Relaxed point defects in AgCaPO4 (Cmcm)

Each is one defect in a periodic cell, named by the atoms that it adds and removes. Nearby atoms may have rearranged, and its site needn't be the most stable one. Unless it was free, the lattice is the bulk crystal's, which may come from another functional.

O in place of one P atom (Ag12Ca12O49P11, charge +2, atomic moments summing to 0.9 μB), loosely relaxed in r2SCAN:
84
Lattice="8.4371 -4.5736 0 0 9.1472 6.9919 0 -9.1472 6.9919" pbc="T T T"
O 5.52 -2.199 0.607
Ag 2.774 -1.669 1.204
O 6.853 -4.136 1.612
O 1.524 0.532 1.627
O 4.351 -4.105 1.789
P 5.625 -3.199 1.773
O 5.763 -2.419 3.083
O 0.047 -2.378 3.198
Ca -0.001 0.022 3.352
O 3.093 -1.684 3.479
Ca 2.878 -4.222 3.632
Ca 5.26 -0.204 3.552
O 0.062 2.282 4.048
O 5.654 -7.009 4.111
O 5.337 2.248 4.079
P 2.839 -1.349 4.949
Ag 2.815 -7.401 5.024
Ag 2.809 1.712 4.985
O 1.559 -0.483 5.106
O 7.147 -0.378 5.085
O 7.035 -5.152 5.197
O 4.522 -5.054 5.211
P 8.399 -1.306 5.224
O 1.237 4.162 5.246
O 7.214 -9.512 5.27
P 5.737 -6.014 5.27
O 1.279 -5.024 5.262
Ag 5.78 -2.899 5.318
P 5.582 3.111 5.334
P 0.003 -5.893 5.416
Ag 0.197 -2.716 5.44
O 4.024 -0.507 5.478
O 4.397 4.108 5.466
Ag 8.361 1.715 5.559
O 2.711 -2.687 5.686
O 5.761 -6.817 6.589
O 8.266 -2.067 6.552
O 5.681 2.198 6.556
O 8.386 -11.171 6.779
Ca 8.421 -13.544 6.918
Ca 5.571 -9.132 6.925
Ca 0.184 0.264 6.864
Ca 3.02 -4.612 6.973
Ca 5.681 -0.081 7.036
Ca 2.756 4.368 7.095
O 2.84 -6.916 7.261
O 2.595 1.948 7.337
O 0.412 -2.015 7.364
O 5.45 -2.377 7.53
O 0.103 6.997 7.707
O 4.036 -8.63 8.646
P 2.784 -7.716 8.566
O 7.091 -3.997 8.641
O 1.804 -4.011 8.74
P 2.813 1.235 8.681
Ag 5.593 -6.339 8.814
O 4.643 -4.363 8.837
P 5.733 -3.242 8.759
Ag 1.809 -2.024 8.771
O 1.641 0.155 8.832
O 4.145 0.481 8.757
O 7.244 0.489 8.761
O 1.311 5.065 8.825
Ag 0.377 -5.799 8.907
Ag 5.585 2.84 8.854
P 0.054 5.983 8.873
O 6.638 -8.217 9.041
Ag 0.11 2.881 8.992
O 7.941 -7.915 9.356
O 2.763 -6.732 9.753
O 2.661 2.281 9.8
O 5.728 -2.391 10.028
O 8.047 -7.044 10.377
Ca 8.356 -4.532 10.513
Ca 5.659 -0.09 10.47
Ca 2.988 -4.541 10.593
O 2.816 -2.167 10.635
O 8.407 -2.408 11.315
P 2.776 -1.456 12.016
O 1.498 -0.588 12.143
O 6.882 -5.18 12.21
O 4.025 -0.548 12.165
Ag 5.642 -2.889 12.357
O 2.779 -2.563 13.082

O in place of one P atom (Ag12Ca12O49P11, charge -2, atomic moments summing to 0.9 μB), loosely relaxed in r2SCAN:
84
Lattice="8.4371 -4.5736 0 0 9.1472 6.9919 0 -9.1472 6.9919" pbc="T T T"
O 5.669 -2.304 0.633
Ag 2.647 -1.776 1.734
O 6.843 -4.206 1.771
O 4.325 -4.13 1.75
P 5.617 -3.253 1.829
O 1.371 0.515 1.802
O 0.021 -2.216 2.99
O 2.896 2.152 3.034
O 5.616 -2.491 3.15
Ca 2.788 -4.582 3.526
Ca 8.376 -4.454 3.539
Ca 5.403 -0.222 3.517
O 0.019 2.425 3.763
O 2.859 -2.281 3.973
O 5.746 -7.029 4.06
O 5.62 2.043 4.289
P 0.002 -5.913 5.065
O 4.436 -5.118 5.102
P 0.023 3.159 5.083
Ag 8.405 -7.436 5.21
O 7.203 -0.496 5.241
O 1.277 4.068 5.24
Ag 2.867 -7.526 5.284
P 5.663 -6.067 5.25
O 1.273 -5.063 5.336
O 6.917 -5.138 5.302
P 2.794 -1.487 5.277
O 1.538 -0.563 5.28
Ag 2.82 1.666 5.308
O 7.182 -9.641 5.412
O 4.026 -0.541 5.403
P 5.69 3.079 5.409
O 4.425 3.994 5.393
Ag 5.631 -2.928 5.455
O 0.026 -7.236 5.837
O 0.01 2.107 6.222
O 2.785 -2.474 6.431
O 5.544 -6.9 6.51
O 2.909 6.826 6.514
O 5.747 2.321 6.73
Ca 5.459 -9.215 7.013
Ca 3.021 -4.734 7.006
Ca 5.667 0.051 7.001
Ca 8.402 4.499 7.023
Ca 2.785 4.587 6.999
Ca 0.096 -0.011 7.064
O 2.759 -6.983 7.504
O 0.164 -2.373 7.508
O 0.098 6.834 7.475
O 2.854 2.312 7.561
O 5.573 -2.174 7.652
Ag 0.086 2.976 8.289
O 7.781 -6.262 8.478
O 3.834 -8.899 8.724
Ag 0.006 -4.452 8.747
O 4.728 -4.339 8.688
Ag 2.461 -1.914 8.732
P 0.024 6.014 8.746
O 6.502 -8.693 8.819
P 2.697 -7.843 8.764
O 1.954 -4.295 8.773
O 7.156 -3.74 8.789
P 5.733 -3.17 8.818
O 1.62 0.507 8.8
O 4.128 0.47 8.775
O 7.205 0.52 8.756
P 2.886 1.392 8.797
O 1.269 5.059 8.806
Ag 5.491 -6.584 8.945
Ag 5.61 2.84 8.926
O 0.064 -1.617 9.7
O 5.491 -2.43 10.14
O 2.883 2.277 10.056
Ca 3.069 -4.695 10.501
Ca 5.711 -0.149 10.479
O 8.372 -1.708 10.576
Ca 0.068 0.489 10.678
O 2.655 -2.467 11.057
Ag 8.319 -7.729 11.245
O 4.039 -0.586 12.089
O 6.916 -5.137 12.225
P 2.774 -1.498 12.221
O 1.544 -0.557 12.27
Ag 5.619 -2.93 12.413

Ag in place of one O atom (Ag13Ca12O47P12, charge +1), relaxed in r2SCAN:
84
Lattice="8.4371 -4.5736 0 0 9.1472 6.9919 0 -9.1472 6.9919" pbc="T T T"
Ca 8.429 -4.596 0.061
Ag 2.844 -1.703 1.631
O 4.401 -4.023 1.817
P 5.682 -3.138 1.833
O 6.915 -4.089 1.852
O 1.463 0.665 1.922
O 5.699 -2.222 3.061
Ca 8.307 -5.338 3.384
Ag 0.461 2.053 3.421
O 8.42 -7.603 3.458
Ca 2.769 -4.53 3.519
Ca 5.577 0.044 3.516
O 5.658 -6.817 3.923
O 2.793 -2.226 3.859
P 0.001 -6.054 5.119
Ag 2.814 -7.445 5.158
P 5.617 -5.984 5.21
O 4.364 -5.067 5.242
O 6.885 -5.074 5.241
P 2.755 -1.408 5.152
O 1.466 -0.526 5.161
O 3.983 -0.452 5.227
Ag 2.733 1.702 5.215
P 5.658 3.161 5.232
O 7.162 -9.745 5.257
O 1.253 -5.144 5.257
Ag 5.766 -2.864 5.258
O 7.155 -0.356 5.27
P 0.002 3.332 5.254
O 4.403 4.083 5.278
O 1.231 4.301 5.378
Ag 8.41 1.802 5.552
Ag 8.428 -7.615 5.742
O 0.007 -7.09 6.256
O 5.627 -6.921 6.425
O 2.745 -2.363 6.352
O 8.412 -2.227 6.438
O 2.839 6.808 6.434
O 5.717 2.248 6.467
Ca 8.433 -4.498 6.945
Ca 5.552 -9.142 6.991
Ca 2.842 -4.583 7.007
Ca 5.536 -0.014 6.984
Ca 2.899 4.559 7.032
O 2.761 -6.871 7.444
O 2.871 2.27 7.446
O 5.576 -2.272 7.481
O 5.72 -11.396 7.568
O 0.004 -2.092 7.73
Ag 8.256 -10.517 8.099
O 0.045 7.135 8.197
Ag 8.416 -1.761 8.631
Ag 2.81 -1.685 8.626
O 7.17 0.426 8.602
O 1.278 4.97 8.646
O 3.985 -8.692 8.724
P 2.81 -7.679 8.733
Ag 5.622 -6.245 8.698
O 6.854 -4.083 8.719
P 5.607 -3.149 8.74
O 1.564 0.507 8.72
P 2.825 1.421 8.724
Ag 5.519 2.885 8.657
O 7.151 -8.563 8.792
O 4.343 -4.067 8.759
O 1.229 -4.038 8.795
O 4.071 0.483 8.776
P 8.43 -7.659 8.904
P 0.009 5.79 8.957
O 2.954 -6.72 9.925
O 2.825 2.364 9.929
O 5.625 -2.25 9.976
O 0.002 -2.299 10.197
Ca 2.833 -4.473 10.543
Ca 0.006 0.002 10.479
Ca 5.676 0.019 10.482
O 0.012 2.313 10.809
O 2.838 -2.227 10.932
O 5.623 -6.853 10.971
O 6.917 -5.067 12.243
P 2.815 -1.397 12.209
O 4.053 -0.448 12.242
Ag 5.626 -2.871 12.251
O 1.53 -0.519 12.281

Ag in place of one O atom (Ag13Ca12O47P12, charge +3), loosely relaxed in r2SCAN:
84
Lattice="8.4371 -4.5736 0 0 9.1472 6.9919 0 -9.1472 6.9919" pbc="T T T"
Ca 0.006 -0.017 0.044
Ag 2.909 -1.667 1.599
O 1.49 0.465 1.847
O 4.523 -4.068 1.869
P 5.717 -3.086 1.851
O 7.069 -3.888 1.983
O 5.692 -2.137 3.084
O 2.574 2.367 3.063
Ca 0.096 -0.885 3.316
O 8.426 -7.703 3.374
Ca 2.728 -4.519 3.495
Ca 5.55 0.185 3.517
Ag 8.039 -2.551 3.648
O 5.655 -6.787 3.811
O 2.709 -2.165 3.805
P 8.418 -10.618 5.137
P 5.651 -5.952 5.095
O 6.938 -5.057 5.11
P 2.751 -1.38 5.127
Ag 2.819 -7.426 5.223
O 1.253 -5.161 5.243
O 4.402 -5.023 5.166
O 1.475 -0.481 5.189
O 3.997 -0.457 5.184
Ag 2.628 1.725 5.218
P 5.635 3.217 5.201
O 7.156 -9.72 5.252
Ag 5.579 -2.865 5.263
O 7.183 -0.252 5.34
O 1.286 4.239 5.308
O 4.418 4.182 5.279
P 8.432 -1.118 5.464
Ag 0.017 6.467 5.61
Ag 8.416 -7.629 5.723
O 8.413 -11.634 6.283
O 5.657 -6.897 6.311
O 2.748 -2.361 6.305
O 5.646 2.251 6.401
O 2.81 6.828 6.457
O 8.412 -2.171 6.561
Ca 8.397 -4.588 6.927
Ca 5.581 -9.117 7.01
Ca 2.872 -4.572 6.963
Ca 5.416 0.016 7.006
Ca 3.002 4.584 7.047
O 5.558 -2.26 7.424
O 2.852 2.281 7.424
O 5.711 -11.383 7.579
O 2.639 -6.798 7.565
O 8.392 -6.712 7.765
O 8.397 2.447 8.092
Ag 0.138 -6.06 8.226
O 1.248 4.865 8.54
Ag 5.651 -6.233 8.577
Ag 2.767 -1.676 8.64
O 7.159 0.265 8.553
Ag 5.585 2.863 8.589
O 4.39 -4.097 8.709
O 6.901 -4.002 8.681
P 5.607 -3.124 8.695
Ag 8.418 -1.864 8.72
O 1.483 0.572 8.691
P 2.779 1.448 8.717
O 7.207 -8.699 8.803
O 4.012 -8.511 8.8
P 2.692 -7.691 8.811
O 1.28 -4.04 8.783
O 3.991 0.472 8.788
P 8.434 -7.729 8.925
P 8.413 1.108 8.875
O 5.59 -2.215 9.917
O 2.779 2.386 9.92
O 8.414 -6.968 10.237
Ca 8.431 -4.633 10.475
Ca 2.91 -4.484 10.492
Ca 5.639 0.032 10.49
O 8.406 -2.293 10.838
O 5.55 -6.725 10.893
O 2.843 -2.24 10.955
Ag 5.643 -2.822 12.213
P 2.816 -1.386 12.217
O 6.927 -5.067 12.253
O 1.532 -0.503 12.264
O 4.053 -0.44 12.267

Ag in place of one O atom (Ag13Ca12O47P12, charge -1), loosely relaxed in r2SCAN:
84
Lattice="8.4371 -4.5736 0 0 9.1472 6.9919 0 -9.1472 6.9919" pbc="T T T"
Ag 2.867 -1.657 1.344
O 4.368 -3.981 1.69
O 6.881 -4.031 1.684
P 5.649 -3.092 1.822
O 1.533 0.525 1.753
O 8.374 -6.853 3.069
O 5.676 -2.4 3.176
Ca 2.777 -4.36 3.471
Ca 5.486 -0.146 3.506
Ca 0.047 -0.008 3.457
O 2.837 -2.024 3.699
O 0.086 2.239 3.921
O 5.687 -7.121 4.2
O 5.41 2.097 4.29
Ag 2.792 -7.541 4.741
Ag 2.781 1.663 4.825
O 4.45 -5.049 4.878
O 7.236 -9.816 4.996
O 1.395 -5.402 5.037
Ag 8.343 -7.534 5.141
O 6.914 -5.063 5.123
P 2.867 -1.42 5.102
P 0.045 -6.16 5.17
P 5.66 -5.965 5.21
P 8.435 -1.529 5.226
O 7.166 -0.63 5.228
O 1.604 -0.545 5.325
O 4.074 -0.45 5.272
O 1.27 3.952 5.288
O 4.33 4.116 5.288
P 5.571 3.17 5.375
Ag 5.682 -2.878 5.528
Ag 0.064 6.03 5.855
O 3.079 -2.562 6.127
O 8.375 -2.469 6.432
O 8.376 -11.386 6.557
O 5.479 -6.516 6.627
O 5.645 2.473 6.734
Ca 3.276 -4.974 6.807
Ca 8.414 -13.62 6.927
Ca 5.756 -8.938 6.899
Ca 5.616 0.151 6.923
Ca 8.399 -4.741 6.999
O 2.762 -7.139 7.139
Ca 2.823 4.39 7.054
O 2.812 2.076 7.154
Ag 0.899 -3.611 7.346
O 5.627 -11.164 7.708
O 0.075 7.071 7.682
O 5.559 -2.027 7.753
Ag 2.776 -1.722 8.334
P 2.791 -7.742 8.533
P 2.819 1.418 8.526
O 8.19 -6.311 8.65
O 4.043 -8.636 8.703
O 4.323 -4.04 8.696
O 6.839 -3.987 8.708
O 1.565 0.525 8.72
O 4.066 0.496 8.693
O 7.177 0.54 8.684
O 1.23 5.094 8.734
Ag 0.318 -5.83 8.794
P 5.582 -3.11 8.847
Ag 8.435 -1.793 8.799
P 8.426 1.452 8.802
O 6.827 -8.393 8.933
Ag 5.586 2.951 9.016
Ag 5.551 -6.188 9.088
P 8.194 -7.731 9.332
O 2.821 -6.586 9.574
O 2.873 2.55 9.577
O 5.527 -2.433 10.207
Ca 5.607 -0.156 10.392
Ca 0.017 -0.285 10.453
Ca 2.828 -4.412 10.573
O 2.72 -2.092 10.706
O 8.229 -7.328 10.796
O 0.022 1.916 11.056
P 2.81 -1.431 12.087
O 6.827 -5.091 12.174
O 4.088 -0.546 12.215
O 1.576 -0.516 12.289
Ag 5.682 -2.868 12.524
O 2.837 -2.546 13.156

Ag in place of one O atom (Ag13Ca12O47P12, charge +2, atomic moments summing to 0.8 μB), relaxed in r2SCAN:
84
Lattice="8.4371 -4.5736 0 0 9.1472 6.9919 0 -9.1472 6.9919" pbc="T T T"
Ca 0.005 -0.017 0.052
Ag 2.91 -1.661 1.605
O 4.478 -4.085 1.823
P 5.666 -3.093 1.815
O 1.515 0.473 1.841
O 7.016 -3.897 1.962
O 5.593 -2.138 3.032
O 2.65 2.372 3.039
Ca 0.11 -0.834 3.343
O 8.422 -7.66 3.413
Ca 2.732 -4.525 3.496
Ca 5.575 0.162 3.535
Ag 7.992 -2.542 3.552
O 5.64 -6.801 3.83
O 2.707 -2.182 3.83
P 8.42 -10.626 5.139
P 5.646 -5.967 5.112
O 6.932 -5.077 5.129
P 2.762 -1.394 5.148
Ag 2.818 -7.436 5.214
O 4.401 -5.029 5.175
O 1.495 -0.485 5.214
O 4.014 -0.479 5.201
Ag 2.632 1.721 5.221
P 5.639 3.205 5.207
O 7.161 -9.721 5.259
O 1.255 -5.165 5.254
Ag 5.604 -2.871 5.253
O 1.279 4.233 5.299
O 4.415 4.162 5.282
P 8.428 -1.176 5.367
O 7.189 -0.255 5.352
Ag 0.017 6.43 5.594
Ag 8.419 -7.622 5.73
O 8.41 -11.645 6.286
O 5.642 -6.911 6.328
O 2.757 -2.373 6.327
O 5.658 2.244 6.409
O 8.425 -2.179 6.525
O 2.79 6.817 6.452
Ca 8.402 -4.537 6.928
Ca 5.585 -9.129 7.014
Ca 2.881 -4.579 6.971
Ca 5.464 0.007 7.009
Ca 2.94 4.568 7.026
O 5.563 -2.269 7.439
O 2.858 2.278 7.443
O 5.68 -11.404 7.533
O 2.677 -6.816 7.541
O 8.399 -6.684 7.744
O 8.396 2.497 8.14
Ag 0.165 -6.002 8.181
Ag 5.634 -6.24 8.595
Ag 2.785 -1.68 8.639
O 7.153 0.322 8.591
Ag 5.577 2.87 8.598
O 1.251 4.924 8.576
O 4.376 -4.092 8.727
O 6.886 -4.03 8.695
P 5.608 -3.135 8.707
Ag 8.425 -1.816 8.696
O 1.507 0.544 8.702
P 2.789 1.436 8.726
O 7.2 -8.654 8.795
O 4.036 -8.537 8.79
P 2.727 -7.693 8.8
O 1.276 -4.01 8.78
O 4.014 0.474 8.792
P 8.431 -7.692 8.911
P 8.411 1.155 8.913
O 5.599 -2.223 9.929
O 2.781 2.372 9.934
O 8.418 -6.925 10.217
Ca 8.432 -4.608 10.475
Ca 2.878 -4.497 10.508
Ca 5.642 0.025 10.497
O 8.409 -2.285 10.839
O 5.566 -6.744 10.904
O 2.84 -2.243 10.951
Ag 5.633 -2.841 12.198
P 2.808 -1.395 12.216
O 6.926 -5.069 12.257
O 1.529 -0.505 12.262
O 4.049 -0.453 12.272

Ag in place of one O atom (Ag13Ca12O47P12, charge -2, atomic moments summing to 0.7 μB), loosely relaxed in r2SCAN:
84
Lattice="8.4371 -4.5736 0 0 9.1472 6.9919 0 -9.1472 6.9919" pbc="T T T"
Ag 2.92 -1.694 1.08
O 4.423 -3.997 1.697
O 6.94 -4.041 1.717
P 5.701 -3.105 1.815
O 1.584 0.578 1.882
Ag 0.203 2.832 2.639
O 8.434 -7.102 3.245
O 5.727 -2.398 3.168
O 2.789 -1.826 3.361
Ca 5.708 -0.12 3.427
Ca 2.825 -4.223 3.479
Ca 0.116 -0.246 3.475
O 5.681 -7.234 4.28
O 5.552 1.966 4.521
Ag 2.817 -7.522 4.644
Ag 2.813 1.645 4.716
O 0.039 1.802 4.696
O 4.552 -5.073 4.824
P 2.923 -1.45 4.832
O 7.327 -9.658 4.95
P 0.055 -6.089 5.143
O 1.436 -5.37 5.051
O 4.129 -0.521 5.105
P 5.693 -6.04 5.24
O 7.023 -5.262 5.197
O 4.344 4.084 5.156
O 1.652 -0.669 5.277
O 7.171 -0.631 5.3
P 5.602 3.201 5.429
O 1.262 3.959 5.351
Ag 5.679 -2.874 5.554
O 3.128 -2.794 5.574
P 8.433 -1.488 5.573
Ag 0.302 -2.931 5.781
Ag 0.01 6.197 5.783
O 8.298 -11.378 6.466
O 5.391 -6.54 6.648
Ca 5.656 -8.944 6.834
Ca 3.281 -5.041 6.767
Ca 5.503 0.309 6.85
O 5.587 2.694 6.87
Ca 0.097 -8.96 6.993
Ca 8.436 -4.372 6.952
O 8.39 -2.035 6.988
O 2.759 -7.261 7.11
O 2.82 1.941 7.051
Ca 2.898 4.29 7.058
O 5.658 -11.204 7.677
O 5.25 -1.824 7.728
O 0.123 7.164 7.805
Ag 0.701 -4.581 7.871
Ag 2.083 -2.195 7.895
O 6.653 -3.802 8.415
P 2.889 -7.81 8.526
P 2.831 1.418 8.494
O 4.081 -8.795 8.609
O 7.891 -5.965 8.562
O 4.153 -3.913 8.639
O 7.2 0.596 8.581
P 5.412 -2.973 8.738
O 1.629 0.472 8.723
O 1.293 5.121 8.662
O 6.741 -8.131 8.757
O 4.146 0.658 8.753
P 0.038 6.018 8.84
P 8.1 -7.417 9.085
Ag 8.408 -1.6 9.108
Ag 5.483 -6.003 9.172
Ag 5.622 2.953 9.164
O 2.777 2.649 9.438
O 3.164 -6.664 9.54
O 5.517 -2.417 10.158
Ca 5.653 -0.162 10.306
Ca 0.047 -0.212 10.439
Ca 2.673 -4.374 10.51
O 8.312 -7.245 10.597
O 2.704 -2.033 10.57
O 0.039 1.977 11.024
P 2.805 -1.452 11.969
O 6.868 -5.077 12.187
O 4.088 -0.584 12.151
O 1.585 -0.522 12.249
Ag 5.692 -2.869 12.465
O 2.808 -2.626 12.986

Ca in place of one O atom (Ag12Ca13O47P12, charge +2), loosely relaxed in r2SCAN:
84
Lattice="8.4371 -4.5736 0 0 9.1472 6.9919 0 -9.1472 6.9919" pbc="T T T"
Ag 2.745 -1.607 1.621
O 1.374 0.899 1.643
O 6.907 -3.969 1.738
O 4.398 -3.88 1.687
P 5.69 -3.011 1.673
O 0.094 -2.073 2.7
O 5.728 -2.077 2.889
O 2.836 2.362 3.097
Ca 2.842 -4.583 3.343
Ca 0.093 0.054 3.438
Ca 5.16 -0.014 3.501
O 2.859 -2.339 3.917
O 5.891 -6.999 3.964
O 0.068 2.185 4.165
O 5.535 2.006 4.41
Ag 8.36 -7.461 4.827
O 1.105 -5.007 4.812
O 4.635 -4.952 4.759
P 8.335 -10.575 5.002
O 7.089 -9.661 5.144
P 5.776 -5.967 5.062
Ag 5.848 -2.822 5.058
Ag 8.366 1.596 5.131
O 7.07 -5.13 5.205
Ag 2.718 -7.381 5.316
P 2.779 -1.692 5.294
Ag 2.755 1.551 5.32
O 4.354 4.039 5.35
P 8.431 -1.514 5.441
O 1.506 -0.815 5.402
O 7.15 -0.64 5.374
O 4.002 -0.753 5.482
P 5.598 3.108 5.474
O 1.234 3.99 5.46
O 0.167 -6.713 6.336
O 5.444 -6.624 6.409
O 2.757 -2.828 6.382
O 8.39 -2.482 6.618
O 5.599 2.378 6.808
Ca 5.479 -9.025 6.877
Ca 8.369 -13.628 6.974
Ca 1.248 -4.669 7.029
Ca 4.236 -4.611 6.958
Ca 5.622 0.023 7.014
Ca 0.009 -0.195 7.096
Ca 2.862 4.555 7.054
O 0.043 6.854 7.261
O 5.732 -11.275 7.415
O 0.064 -2.739 7.52
O 2.749 2.229 7.518
O 2.77 -6.349 7.635
O 5.432 -2.516 7.554
O 3.838 -8.508 8.54
Ag 2.739 -1.842 8.599
O 1.277 5.112 8.648
P 0.031 6.043 8.554
P 2.697 -7.476 8.722
O 4.029 0.366 8.688
O 7.215 0.557 8.683
P 2.797 1.315 8.748
Ag 0.059 2.923 8.718
O 6.518 -8.214 8.8
O 6.911 -4.115 8.819
O 1.551 0.372 8.781
P 8.035 -7.903 8.884
P 5.68 -3.183 8.918
Ag 5.673 3.023 8.9
O 4.452 -4.155 9.153
Ag 5.536 -6.201 9.277
Ag 0.069 -5.522 9.552
O 8.298 -6.842 9.953
O 5.717 -2.194 10.049
O 2.859 2.208 9.999
Ca 5.556 0.005 10.395
Ca 0.03 -0.066 10.541
Ca 2.816 -4.539 10.748
O 8.292 -2.407 10.849
O 2.716 -2.222 10.891
O 4.006 -0.405 12.136
P 2.781 -1.369 12.173
O 6.842 -5.133 12.267
Ag 5.578 -2.896 12.268
O 1.531 -0.45 12.285
O 2.887 -2.323 13.367

Ca in place of one O atom (Ag12Ca13O47P12, charge +1, atomic moments summing to 0.5 μB), loosely relaxed in r2SCAN:
84
Lattice="8.4371 -4.5736 0 0 9.1472 6.9919 0 -9.1472 6.9919" pbc="T T T"
Ag 2.649 -1.521 1.531
O 1.35 0.914 1.65
O 4.41 -3.906 1.707
P 5.688 -3.018 1.69
O 6.903 -3.979 1.751
O 0.03 -2.074 2.653
O 5.736 -2.087 2.91
O 2.881 2.316 3.092
Ca 2.846 -4.486 3.4
Ca 5.009 -0.023 3.436
Ca 0.073 0.053 3.444
O 2.886 -2.109 3.682
O 5.87 -7.024 4.097
O 0.079 2.196 4.15
O 5.541 1.916 4.513
Ag 8.329 -7.487 4.778
O 1.081 -5.038 4.795
O 4.628 -4.927 4.813
P 8.325 -10.608 5.029
Ag 8.356 1.559 5.048
O 7.074 -9.693 5.129
Ag 5.887 -2.796 5.097
P 2.768 -1.65 5.138
P 5.758 -5.938 5.156
O 7.071 -5.122 5.242
O 1.496 -0.782 5.318
O 4.356 4.022 5.315
Ag 2.742 -7.34 5.353
O 7.202 -0.651 5.443
Ag 2.747 1.575 5.369
P 0.045 3.052 5.442
O 1.281 3.992 5.43
O 3.99 -0.748 5.462
P 5.597 3.096 5.497
O 2.717 -2.925 6.009
O 0.146 -6.694 6.388
O 5.411 -6.544 6.518
O 2.928 6.855 6.463
O 0.052 2.064 6.602
Ca 5.505 -9.003 6.859
O 5.599 2.458 6.878
Ca 8.344 -13.638 6.986
Ca 1.231 -4.583 7.01
Ca 4.164 -4.487 7.031
Ca 5.608 0.069 6.971
Ca 0.067 -0.233 7.106
Ca 2.875 4.569 7.052
O 0.041 6.796 7.215
O 5.728 -11.284 7.43
O 8.283 -7.373 7.418
O 2.715 -6.306 7.64
O 5.461 -2.565 7.551
O 2.772 2.269 7.559
O 3.806 -8.479 8.435
P 0.011 6.014 8.525
Ag 2.615 -2.011 8.637
P 2.676 -7.458 8.694
O 4.077 0.411 8.688
O 7.201 0.524 8.662
Ag 0.115 2.893 8.75
O 1.26 5.091 8.664
P 7.963 -7.944 8.842
O 7.09 -4.024 8.814
O 1.607 0.382 8.809
P 2.838 1.338 8.777
O 6.439 -8.273 8.858
P 5.799 -3.195 8.923
Ag 5.63 3.015 9.013
O 4.668 -4.241 9.228
Ag 5.581 -6.242 9.316
Ag 0.007 -5.544 9.52
O 8.23 -6.832 9.87
O 5.783 -2.172 10.027
O 2.903 2.235 10.031
Ca 5.554 0.006 10.386
Ca 0.1 -0.111 10.55
Ca 2.842 -4.551 10.637
O 8.302 -2.479 10.91
O 2.675 -2.272 11.014
O 4.015 -0.413 12.141
O 6.845 -5.154 12.244
P 2.789 -1.367 12.242
Ag 5.574 -2.91 12.255
O 1.549 -0.436 12.361

Ca in place of one Ag atom (Ag11Ca13O48P12, charge +1), loosely relaxed in r2SCAN:
84
Lattice="8.4371 -4.5736 0 0 9.1472 6.9919 0 -9.1472 6.9919" pbc="T T T"
O 4.437 -4.064 1.747
O 6.977 -3.948 1.736
P 5.656 -3.109 1.748
Ag 2.786 -1.691 1.743
O 1.438 0.63 1.744
O 0.015 -2.279 2.987
O 5.675 -2.199 2.979
O 2.753 2.37 2.974
Ca 2.819 -4.57 3.492
Ca 8.425 -4.631 3.536
Ca 5.564 0.036 3.515
O 5.645 -6.877 4.005
O 2.832 -2.293 3.993
O 0.002 2.269 3.98
P 8.436 -10.58 5.242
O 7.177 -9.658 5.244
Ag 2.797 -7.434 5.23
P 5.628 -5.979 5.245
O 1.258 -5.085 5.239
O 4.382 -5.044 5.221
Ag 0.004 -2.907 5.227
Ag 5.641 -2.861 5.236
P 2.814 -1.405 5.243
O 1.551 -0.493 5.24
O 7.178 -0.512 5.235
Ag 2.799 1.713 5.241
P 0 3.139 5.246
P 5.626 3.168 5.236
O 1.258 4.063 5.245
O 6.89 -5.067 5.265
O 4.059 -0.468 5.255
O 4.381 4.103 5.262
Ag 0.003 6.24 5.259
O 8.433 -11.442 6.513
O 5.595 -6.861 6.499
O 2.808 -2.296 6.487
O 8.436 -2.344 6.474
O 5.647 2.271 6.475
O 2.828 6.853 6.486
Ca 5.565 -9.112 6.968
Ca 2.863 -4.539 6.962
Ca 0.011 -0.037 7.007
Ca 5.635 0.001 6.994
Ca 2.817 4.576 6.991
O 5.663 -11.357 7.499
O 8.427 -6.936 7.496
O 2.759 -6.785 7.493
O 5.633 -2.261 7.493
O 2.821 2.317 7.492
O 0.014 6.871 7.497
Ca 8.426 -10.899 8.746
O 7.2 -8.806 8.738
O 3.98 -8.643 8.738
P 8.427 -7.823 8.737
P 2.762 -7.684 8.732
Ag 5.627 -6.262 8.736
O 1.213 -4.235 8.737
O 4.373 -4.074 8.737
O 6.885 -4.088 8.736
P 5.635 -3.152 8.736
Ag 2.835 -1.691 8.735
O 1.572 0.488 8.735
O 4.083 0.504 8.736
O 7.195 0.479 8.738
P 2.824 1.423 8.734
Ag 0.006 2.851 8.744
Ag 5.633 2.878 8.736
O 1.273 5.056 8.737
P 0.013 5.972 8.737
O 8.425 -6.939 9.979
O 5.636 -2.262 9.98
O 2.82 2.32 9.974
Ca 2.861 -4.537 10.512
Ca 0.011 -0.041 10.463
Ca 5.632 0.001 10.48
O 5.591 -6.861 10.974
O 2.81 -2.294 10.983
O 0.002 2.222 11.012
O 6.889 -5.067 12.204
Ag 5.64 -2.861 12.234
P 2.813 -1.405 12.229
O 1.55 -0.492 12.227
O 4.058 -0.469 12.22
Ca 8.431 -4.629 13.932
